Relaxed structures: P-4m2 HgCdTe2(001) [zincblende (100)] on I4/mmm Ca4P2O(001)

2 cells of HgCdTe2(001) on 2 of Ca4P2O(001), with [110] along [1-10]; the film is strained by −2.7% and −2.7% in the plane and +3.9% along its normal. The learned potential PET-MAD placed the film on the substrate, for up to three pairs of terminations. DFT then relaxed up to 6 Å on each side of the interface, with the rest of the substrate held and the rest of the film rigid, and the same atoms of each slab alone.

The strained slab of P-4m2 HgCdTe2(001) [zincblende (100)] alone (8 Cd, 8 Hg and 16 Te atoms), relaxed in r2SCAN+rVV10:
32
Lattice="4.4829 4.4829 0 -4.4829 4.4829 0 0 0 38.4" pbc="T T F"
Hg -0.887 2.241 7.101
Te 3.597 4.1 7.238
Te -0.887 4.865 7.241
Cd -3.129 4.479 8.984
Cd 1.356 4.479 8.983
Te 1.338 2.239 10.688
Te 1.372 6.721 10.688
Hg -0.886 2.243 12.386
Hg -0.886 6.726 12.386
Te -0.886 4.485 14.096
Te 3.597 4.485 14.096
Cd -3.128 4.485 15.792
Cd 1.355 4.485 15.792
Te 1.355 2.243 17.487
Te 1.355 6.726 17.487
Hg -0.886 2.243 19.198
Hg -0.886 6.726 19.198
Te -0.886 4.485 20.908
Te 3.597 4.485 20.908
Cd -3.128 4.485 22.603
Cd 1.355 4.485 22.603
Te 1.355 2.243 24.299
Te 1.355 6.726 24.299
Hg -0.886 2.243 26.009
Hg -0.886 6.726 26.009
Te -0.885 4.498 27.717
Te 3.599 4.472 27.717
Cd -3.125 4.492 29.416
Cd 1.357 4.494 29.414
Te 0.966 2.25 31.164
Te 1.741 6.731 31.169
Hg -0.889 6.717 31.3
